Relaxed surfaces of Rb2LaPd5As2 (Cmcm)

Miller indices refer to the conventional cell with roughly a = 6.6 Å, b = 21.6 Å, c = 6.6 Å. A slab's termination, or an adsorbate's site, needn't be the most stable one. Unless it was free, the lattice is the bulk crystal's, which may come from another functional.

A (010) slab (4 As, 2 La, 10 Pd and 4 Rb atoms), relaxed in r2SCAN:
20
Lattice="6.5909 0 0 0 6.6685 0 0 0 24.659" pbc="T T F"
Rb 0 1.667 7.87
Rb 3.295 5.001 8.059
As 3.295 1.667 9.672
As 0 5.001 9.704
Pd 1.427 0.232 10.536
Pd 5.164 0.232 10.536
Pd 1.427 3.102 10.536
Pd 5.164 3.102 10.536
La 3.295 5.001 11.928
Pd 3.295 1.667 12.333
Pd 0 5.001 12.326
La 0 1.667 12.731
Pd 1.869 3.566 14.123
Pd 4.722 3.566 14.123
Pd 1.869 6.436 14.123
Pd 4.722 6.436 14.123
As 3.295 1.667 14.955
As 0 5.001 14.987
Rb 0 1.667 16.6
Rb 3.295 5.001 16.789

A (111) slab (12 As, 6 La, 30 Pd and 12 Rb atoms), relaxed in r2SCAN with the first 22 atoms held:
60
Lattice="9.376 0 0 2.3166 10.9417 0 0 0 29.4778" pbc="T T F"
La 10.507 5.611 12.37
La 5.819 6.335 12.529
Pd 3.17 7.733 12.824
Pd 8.468 7.728 12.845
Rb 5.819 10.077 13.35
Rb 10.507 10.251 13.388
Pd 5.832 3.779 14.056
As 3.502 2.848 14.164
As 8.19 2.911 14.178
Pd 1.173 3.648 14.651
Pd 3.502 5.473 14.739
Pd 8.19 5.469 14.738
Pd 10.52 7.294 14.826
As 3.502 8.03 15.3
As 8.19 8.094 15.314
Pd 5.861 7.163 15.422
Rb 1.186 0.691 16.09
Rb 5.874 0.865 16.128
Pd 3.225 3.214 16.632
Pd 8.523 3.209 16.654
La 5.874 4.607 16.949
La 1.186 5.331 17.108
Rb 8.228 1.771 7.104
Rb 5.789 9.885 7.764
La 10.631 7.465 8.354
Pd 9.165 9.781 8.773
Pd 2.429 9.968 8.876
Pd 1.148 4.851 9.393
As 3.513 4.064 9.578
As 8.147 4.137 9.578
Pd 5.82 4.967 9.933
Pd 5.822 7.809 10.133
Pd 8.326 6.51 10.231
Pd 3.346 6.447 10.263
As 3.69 8.936 10.684
As 7.937 8.968 10.728
Rb 5.88 1.649 10.758
Pd 10.499 8.273 10.936
Rb 1.114 1.739 10.966
Pd 3.863 4.115 12.041
Pd 7.788 4.153 12.041
Pd 3.905 6.789 17.437
Pd 7.829 6.827 17.437
Pd 1.194 2.668 18.542
Rb 10.578 9.203 18.512
Rb 5.812 9.293 18.72
As 3.755 1.974 18.75
As 8.003 2.006 18.793
Pd 3.367 4.432 19.247
Pd 8.346 4.495 19.214
Pd 5.871 3.133 19.345
Pd 5.873 5.975 19.544
As 3.546 6.805 19.9
As 8.18 6.878 19.9
Pd 10.545 6.091 20.084
Pd 9.264 0.974 20.602
Pd 2.528 1.161 20.705
La 1.061 3.477 21.123
Rb 5.903 1.057 21.714
Rb 3.465 9.171 22.374

A (111) slab (20 As, 10 La, 50 Pd and 20 Rb atoms), relaxed in r2SCAN with the first 22 atoms held:
100
Lattice="9.376 0 0 2.3166 10.9417 0 0 0 38.6355" pbc="T T F"
La 5.874 4.607 16.949
La 1.186 5.331 17.108
Pd 3.835 6.724 17.424
Pd 7.913 6.729 17.403
Rb 10.562 9.073 17.928
Rb 5.874 9.247 17.966
Pd 1.199 2.775 18.635
As 8.245 1.844 18.743
As 3.557 1.907 18.756
Pd 5.916 2.644 19.23
Pd 3.557 4.465 19.317
Pd 8.245 4.469 19.318
Pd 5.887 6.289 19.405
As 8.245 7.026 19.879
As 3.557 7.09 19.893
Pd 10.604 6.159 20.001
Rb 8.245 10.629 20.669
Rb 3.557 10.802 20.707
Pd 3.89 2.205 21.232
Pd 7.968 2.21 21.211
La 1.241 3.603 21.528
La 5.929 4.327 21.687
Rb 8.43 1.765 7.081
Rb 5.813 9.273 7.665
La 10.552 7.456 8.413
Pd 9.191 9.817 8.738
Pd 2.47 9.894 8.846
Pd 1.125 4.878 9.447
As 3.513 4.169 9.544
As 8.111 4.152 9.567
Pd 5.811 5.044 10.002
Pd 8.296 6.495 10.348
Pd 3.346 6.495 10.377
Pd 5.827 7.865 10.432
Rb 5.779 1.669 10.451
As 8.021 8.976 10.724
Rb 1.169 1.741 10.842
As 3.645 8.98 10.767
Pd 10.505 8.225 11.007
Pd 3.854 4.09 12.01
Pd 7.744 4.09 12.021
La 10.491 5.516 12.454
La 5.796 6.244 12.746
Pd 3.137 7.815 12.924
Pd 8.472 7.781 12.911
Rb 5.87 10.208 13.216
Rb 10.423 10.506 13.166
Pd 5.796 3.6 14.01
As 3.439 2.824 14.113
As 8.19 2.924 14.172
Pd 1.154 3.617 14.683
Pd 3.481 5.453 14.759
Pd 8.186 5.459 14.769
Pd 10.5 7.376 14.837
As 3.492 8.059 15.346
As 8.169 8.141 15.343
Pd 5.851 7.216 15.484
Rb 1.166 0.665 16.032
Rb 5.865 0.843 16.1
Pd 3.23 3.206 16.617
Pd 8.512 3.215 16.663
Pd 3.291 5.719 21.972
Pd 8.573 5.727 22.019
Rb 5.937 8.09 22.536
Rb 10.637 8.268 22.604
Pd 5.951 1.717 23.152
As 3.633 0.793 23.293
As 8.311 0.874 23.29
Pd 1.302 1.557 23.798
Pd 3.616 3.474 23.866
Pd 8.322 3.48 23.876
Pd 1.272 5.316 23.953
As 3.612 6.009 24.464
As 8.363 6.109 24.523
Pd 6.006 5.333 24.625
Rb 8.249 9.667 25.42
Rb 3.696 9.369 25.469
Pd 8.665 1.118 25.711
Pd 3.33 1.152 25.724
La 6.006 2.69 25.889
La 1.311 3.418 26.181
Pd 4.059 4.844 26.614
Pd 7.948 4.843 26.625
Pd 1.297 0.709 27.629
Rb 10.633 7.193 27.793
As 6.098 10.899 27.912
As 10.474 10.895 27.868
Pd 5.975 1.068 28.204
Rb 6.023 7.265 28.185
Pd 3.506 2.439 28.288
Pd 8.456 2.439 28.259
Pd 5.991 3.89 28.633
As 3.691 4.782 29.068
As 8.289 4.765 29.092
Pd 1.301 4.055 29.189
Pd 2.272 9.982 29.79
Pd 4.928 10.059 29.898
La 1.25 1.477 30.222
Rb 8.306 10.602 30.971
Rb 3.372 7.168 31.555

A (151) slab (16 As, 8 La, 40 Pd and 16 Rb atoms), relaxed in r2SCAN with the first 46 atoms held:
80
Lattice="9.376 0 0 2.2068 15.8609 0 0 0 32.1757" pbc="T T F"
Pd 1.299 8.86 12.523
Pd 5.377 8.876 12.508
Pd 1.021 5.923 12.764
Pd 5.709 5.925 12.767
Pd 1.354 2.972 13.023
Pd 5.431 2.988 13.008
As 1.076 0.651 13.94
Pd 3.351 7.362 13.889
As 5.764 0.695 13.988
La 8.081 3.942 14.071
Pd 8.068 6.911 14.3
Rb 8.026 10.487 14.29
Rb 10.342 13.638 14.268
Pd 3.406 1.473 14.389
Rb 3.338 10.607 14.422
Rb 5.654 13.758 14.399
La 3.393 4.442 14.619
As 5.709 7.69 14.701
As 10.397 7.733 14.749
Pd 8.122 1.023 14.8
Pd 6.042 5.397 15.681
Pd 10.12 5.413 15.667
Pd 1.076 2.462 15.926
Pd 5.764 2.459 15.923
Pd 3.005 15.385 16.167
Pd 8.303 15.369 16.181
Pd 8.094 3.898 17.048
As 8.026 13.048 17.099
As 3.338 13.092 17.147
La 3.447 0.479 17.23
Rb 3.393 7.023 17.449
Rb 5.709 10.175 17.426
Pd 3.434 3.447 17.459
Pd 10.355 13.871 17.548
Rb 8.081 7.143 17.581
Rb 10.397 10.295 17.558
La 8.135 0.978 17.777
As 1.076 4.226 17.86
As 5.764 4.27 17.908
Pd 5.696 13.42 17.959
Pd 1.408 1.933 18.84
Pd 5.486 1.949 18.825
Pd 3.338 14.856 19.081
Pd 8.026 14.859 19.084
Pd 3.67 11.905 19.34
Pd 7.748 11.922 19.325
Rb 8.025 5.76 7.859
Rb 3.339 4.854 8.165
Pd 5.661 6.536 10.104
Pd 1.011 6.551 10.101
As 1.028 4.139 10.825
As 5.692 4.12 10.787
La 3.336 7.917 10.891
Rb 3.386 1.303 11.049
Pd 8.039 5.009 11.098
Rb 8.073 1.381 11.151
La 8.019 7.791 11.531
Pd 3.37 4.799 11.561
Pd 3.469 0.532 20.205
La 10.397 12.982 20.315
As 3.4 9.681 20.386
As 8.015 9.702 20.386
Pd 8.184 0.138 20.644
Rb 8.139 3.711 20.679
Rb 3.446 3.873 20.788
Pd 5.705 10.495 20.938
La 5.705 13.492 20.934
Pd 10.397 10.171 20.958
As 1.166 0.846 21.114
As 5.803 0.825 21.068
Pd 3.264 11.546 22.018
Pd 8.148 11.559 22.01
Pd 2.973 14.443 22.018
Pd 8.44 14.445 22.015
Pd 10.393 12.691 23.245
Pd 5.705 12.161 23.404
As 3.419 13.004 23.972
As 7.99 13.01 23.97
Rb 5.703 15.732 24.034
Rb 10.395 15.786 24.303

A (101) slab (20 As, 10 La, 50 Pd and 20 Rb atoms), relaxed in r2SCAN with the first 20 atoms held:
100
Lattice="9.376 0 0 0 21.3755 0 0 0 25.8852" pbc="T T F"
Pd 5.832 3.545 12.638
Pd 1.144 7.143 12.638
As 3.502 2.659 12.943
As 8.19 2.723 12.943
Pd 3.502 5.346 12.943
Pd 8.19 5.342 12.943
As 3.502 7.964 12.943
As 8.19 8.029 12.943
Rb 3.502 11.652 12.943
Rb 8.19 11.83 12.943
Pd 5.541 14.232 12.932
La 8.19 15.661 12.943
La 3.502 16.402 12.943
Pd 0.853 17.831 12.932
Rb 3.502 20.233 12.943
Rb 8.19 20.411 12.943
Pd 1.463 14.232 12.953
Pd 6.151 17.831 12.953
Pd 1.173 3.545 13.247
Pd 5.861 7.143 13.247
Rb 7.934 11.847 7.355
Rb 3.246 20.216 7.355
Rb 3.35 11.806 7.808
Rb 8.038 20.257 7.808
Pd 1.114 3.78 8.056
Pd 5.802 6.908 8.056
As 3.444 2.904 8.243
As 8.164 2.881 8.239
As 3.476 7.807 8.239
As 8.132 7.784 8.243
Pd 0.811 14.469 8.35
Pd 5.499 17.595 8.35
La 3.21 15.918 8.432
La 7.898 16.145 8.432
Pd 5.806 3.746 8.484
Pd 8.148 5.337 8.544
Pd 3.46 5.351 8.544
Pd 1.118 6.942 8.484
Pd 5.627 14.397 8.624
Pd 0.938 17.667 8.624
Pd 8.064 13.89 10.165
Pd 3.376 18.174 10.165
Rb 5.73 0.88 10.318
Rb 1.042 9.808 10.318
Rb 1.159 1.146 10.416
Rb 5.847 9.542 10.416
Pd 7.756 3.442 10.606
Pd 3.856 3.473 10.621
Pd 3.068 7.246 10.606
Pd 8.544 7.215 10.621
As 1.131 13.406 10.598
As 5.819 18.658 10.598
La 1.12 4.91 10.657
La 5.808 5.778 10.657
As 5.773 13.079 10.704
As 1.085 18.984 10.704
Pd 3.533 14.217 10.802
Pd 1.154 15.975 10.832
Pd 5.842 16.089 10.832
Pd 8.221 17.846 10.802
Pd 3.472 14.217 15.084
Pd 5.851 15.975 15.054
Pd 1.163 16.089 15.054
Pd 8.16 17.846 15.084
La 5.885 4.91 15.228
La 1.197 5.778 15.228
As 1.232 13.079 15.181
As 5.92 18.984 15.181
Pd 8.625 3.442 15.279
Pd 3.148 3.473 15.264
Pd 3.937 7.246 15.279
Pd 7.836 7.215 15.264
As 5.873 13.406 15.288
As 1.185 18.658 15.288
Rb 5.845 1.146 15.469
Rb 1.157 9.542 15.469
Rb 1.274 0.88 15.567
Rb 5.962 9.808 15.567
Pd 8.317 13.89 15.72
Pd 3.629 18.174 15.72
Pd 8.232 5.337 17.341
Pd 3.544 5.351 17.341
Pd 1.378 14.397 17.261
Pd 6.066 17.667 17.261
Pd 1.198 3.746 17.401
Pd 5.886 6.942 17.401
Pd 6.194 14.469 17.535
La 3.795 15.918 17.453
La 8.483 16.145 17.453
Pd 1.506 17.595 17.535
As 3.56 2.904 17.642
As 8.217 2.881 17.646
As 3.528 7.807 17.646
As 8.248 7.784 17.642
Pd 5.89 3.78 17.829
Pd 1.202 6.908 17.829
Rb 3.654 11.806 18.077
Rb 8.342 20.257 18.077
Rb 8.446 11.847 18.53
Rb 3.758 20.216 18.53

A (131) slab (12 As, 6 La, 30 Pd and 12 Rb atoms), relaxed in r2SCAN with the first 27 atoms held:
60
Lattice="9.376 0 0 -2.4263 12.7934 0 0 0 29.5734" pbc="T T F"
Pd 1.076 0.046 12.316
Pd 5.764 0.043 12.314
Rb 3.393 4.843 12.666
Rb 8.081 4.991 12.764
Pd 8.094 1.715 13.049
Pd 3.67 10.041 13.293
Pd -1.628 10.052 13.275
Pd 3.434 1.38 13.559
As 1.076 2.234 13.755
As 5.764 2.288 13.791
La 1.021 11.24 14.069
La 5.709 11.859 14.477
As 3.393 8.018 14.755
As -1.295 8.072 14.791
Pd 5.722 8.926 14.988
Pd 1.408 0.253 15.271
Pd 5.486 0.265 15.253
Pd 1.063 8.591 15.497
Rb 1.076 5.314 15.782
Rb 5.764 5.463 15.88
Pd -1.295 10.26 16.23
Pd 3.393 10.263 16.232
Rb 8.135 2.266 16.583
Rb 3.447 2.415 16.68
Pd 1.034 11.932 16.965
Pd -0.963 7.464 17.21
Pd 3.115 7.476 17.191
Rb 1.103 11.307 7.69
Rb 5.634 10.773 8.043
Pd -1.385 12.659 9.486
Pd 5.761 0.196 9.624
La 8.237 1.563 10.059
La 3.178 1.598 10.484
As 3.38 10.727 10.816
As -1.319 10.616 10.881
Pd 1.015 11.611 10.973
Pd 5.818 2.591 11.286
Pd 0.883 3.02 11.409
Pd 5.711 11.533 11.376
Rb 5.683 8.116 11.572
Rb 1.066 8.151 11.642
Pd 5.746 11.697 17.447
As -1.275 12.516 17.717
As 3.37 12.492 17.692
La 5.761 8.73 17.892
La 1.068 9.374 18.392
As 3.372 5.593 18.777
As 8.141 5.57 18.776
Pd 1.065 6.492 19.119
Pd 5.759 6.174 19.2
Pd -1.682 10.578 19.19
Pd 3.81 10.576 19.186
Pd -1.39 7.78 19.898
Pd 3.522 7.793 19.885
Pd 5.755 9.235 20.81
Rb 1.062 12.428 20.825
Rb 5.75 12.619 20.978
Pd 1.065 8.707 21.103
As -1.215 9.676 21.43
As 3.348 9.677 21.428

A (130) slab (12 As, 6 La, 30 Pd and 12 Rb atoms), relaxed in r2SCAN with the first 20 atoms held:
60
Lattice="6.6685 0 0 0 14.5591 0 0 0 29.1873" pbc="T T F"
As 5.001 0.286 12.788
Rb 1.667 5.183 12.829
La 5.001 10.364 13.132
Pd 1.667 10.638 13.385
Pd 0.225 8.056 13.524
Pd 3.11 8.056 13.524
Pd 3.559 12.936 13.548
Pd 6.444 12.936 13.548
Rb 1.667 1.399 13.818
As 5.001 6.475 14.024
As 1.667 12.56 15.163
Rb 5.001 3.076 15.369
Pd 0.225 6.099 15.639
Pd 3.11 6.099 15.639
Pd 3.559 10.978 15.664
Pd 6.444 10.978 15.664
Pd 5.001 8.397 15.802
La 1.667 8.671 16.055
As 1.667 4.189 16.399
Rb 5.001 13.851 16.358
Rb 1.667 3.712 6.38
As 5.001 4.331 7.741
Rb 1.667 9.732 7.759
La 5.001 0.041 8.352
Pd 3.607 2.637 8.744
Pd 6.395 2.637 8.744
Pd 0.305 12.569 8.748
Pd 3.029 12.569 8.748
Pd 1.667 0.405 8.776
As 5.001 11.021 9.158
Rb 5.001 7.499 10.096
As 1.667 2.446 10.278
Pd 0.222 10.549 10.767
Pd 3.113 10.549 10.767
Pd 3.585 0.874 10.861
Pd 6.418 0.874 10.861
Pd 5.001 12.852 10.992
La 1.667 13.146 11.25
Rb 5.001 3.873 11.421
As 1.667 8.685 11.569
As 5.001 10.35 17.618
Rb 1.667 0.603 17.766
La 5.001 5.888 17.938
Pd 1.667 6.182 18.196
Pd 0.251 3.601 18.327
Pd 3.084 3.601 18.327
Pd 3.556 8.486 18.421
Pd 6.447 8.486 18.421
As 5.001 2.029 18.909
Rb 1.667 11.536 19.091
As 1.667 8.014 20.029
Pd 0.273 1.839 20.444
Pd 3.061 1.839 20.444
Pd 5.001 4.07 20.411
Pd 3.639 6.465 20.439
Pd 6.364 6.465 20.439
La 1.667 4.434 20.836
As 1.667 0.144 21.447
Rb 5.001 9.303 21.428
Rb 5.001 0.764 22.807

A (110) slab (8 As, 4 La, 20 Pd and 8 Rb atoms), relaxed in r2SCAN with the first 16 atoms held:
40
Lattice="6.6685 0 0 0 11.1843 0 0 0 28.5523" pbc="T T F"
Pd 5.001 5.105 11.945
La 1.667 5.461 12.055
As 5.001 7.673 12.737
Pd 0.225 2.963 12.793
Pd 3.11 2.963 12.793
Rb 1.667 9.122 13.184
Rb 5.001 0.12 13.857
Pd 3.559 6.28 14.248
Pd 6.444 6.28 14.248
As 1.667 1.57 14.304
La 5.001 3.781 14.986
Pd 1.667 4.138 15.096
As 1.667 6.64 15.867
Pd 0.225 1.87 16.337
Pd 3.11 1.87 16.337
Rb 5.001 8.321 16.386
Pd 3.601 7.686 7.999
Pd 6.402 7.686 7.999
La 5.001 5.429 8.828
Pd 1.667 5.958 9.129
Rb 5.001 10.45 9.082
As 1.667 8.478 9.469
Pd 0.287 3.796 10.083
Pd 3.047 3.796 10.083
Rb 1.667 0.867 10.437
Pd 3.612 7.46 10.712
Pd 6.391 7.46 10.712
As 5.001 2.576 11.153
Rb 1.667 10.094 16.938
Pd 3.468 5.381 17.07
Pd 6.535 5.381 17.07
As 5.001 0.614 17.439
Pd 5.001 3.113 18.089
La 1.667 3.492 18.37
Pd 0.256 1.027 18.966
Pd 3.079 1.027 18.966
As 5.001 5.391 19.021
Rb 1.667 7.491 19.831
As 1.667 11.089 20.574
Rb 5.001 1.085 21.589

A (021) slab (8 As, 4 La, 20 Pd and 8 Rb atoms), relaxed in r2SCAN with the first 18 atoms held:
40
Lattice="6.5909 0 0 -3.2955 12.5975 0 0 0 27.2697" pbc="T T F"
Pd 1.441 2.888 11.568
Pd 5.15 2.888 11.568
Rb 3.295 12.533 11.71
Pd 0 5.415 12.222
La 3.295 5.102 12.417
Pd -1.854 7.706 12.492
Pd 1.854 7.706 12.492
Rb 0 10.746 12.825
As 0 3.193 13.608
As 3.295 9.404 13.662
Rb 3.295 1.852 14.445
Pd 1.441 4.891 14.778
Pd 5.15 4.891 14.778
La 0 7.496 14.853
Pd 3.295 7.183 15.048
Rb 0 0.064 15.56
Pd -1.854 9.709 15.702
Pd 1.854 9.709 15.702
Rb 3.295 0.604 6.653
As 0 0.077 7.904
Pd 1.4 1.562 9.168
Pd 5.191 1.562 9.168
La 0 4.194 9.274
Rb 3.295 9.155 9.277
Pd 3.295 3.772 9.624
Pd 1.938 6.142 10.079
Pd 4.652 6.142 10.079
As 3.295 1.401 10.737
As 0 7.611 10.789
As 3.295 4.987 16.481
As 0 11.196 16.533
Pd -1.357 6.456 17.191
Pd 1.357 6.456 17.191
Pd 0 8.825 17.645
Rb 0 3.443 17.993
La 3.295 8.403 17.996
Pd -1.896 11.036 18.102
Pd 1.896 11.036 18.102
As 3.295 12.521 19.366
Rb 0 11.994 20.616

A (001) slab (8 As, 4 La, 20 Pd and 8 Rb atoms), relaxed in r2SCAN with the first 20 atoms held:
40
Lattice="6.5909 0 0 -3.2955 10.6877 0 0 0 27.7945" pbc="T T F"
Pd 1.441 3.545 11.284
Pd 5.15 3.545 11.284
Pd -1.854 7.143 11.733
Pd 1.854 7.143 11.733
Rb 3.295 1.142 13.176
As 0 2.723 13.176
La 3.295 4.973 13.176
Pd 0 5.342 13.176
As 0 8.029 13.176
Rb 3.295 9.723 13.176
Pd -1.854 7.143 14.619
Pd 1.854 7.143 14.619
Pd 1.441 3.545 15.068
Pd 5.15 3.545 15.068
Rb 0 0.964 16.51
As 3.295 2.659 16.51
Pd 3.295 5.346 16.51
La 0 5.715 16.51
As 3.295 7.964 16.51
Rb 0 9.546 16.51
Pd -1.876 6.756 7.992
Pd 1.876 6.756 7.992
Pd 1.866 3.957 8.474
Pd 4.725 3.957 8.474
Rb 0 1.266 8.925
Rb 0 9.495 9.18
As 3.295 7.835 9.718
As 3.295 2.487 9.922
La 0 5.688 9.883
Pd 3.295 5.423 10.197
Pd 1.466 3.487 18.001
Pd 5.125 3.487 18.001
Pd -1.862 7.312 18.444
Pd 1.862 7.312 18.444
La 3.295 5.072 19.463
Pd 0 5.397 19.598
Rb 3.295 1.057 19.936
As 0 2.907 19.946
As 0 7.864 19.974
Rb 3.295 9.237 20.793
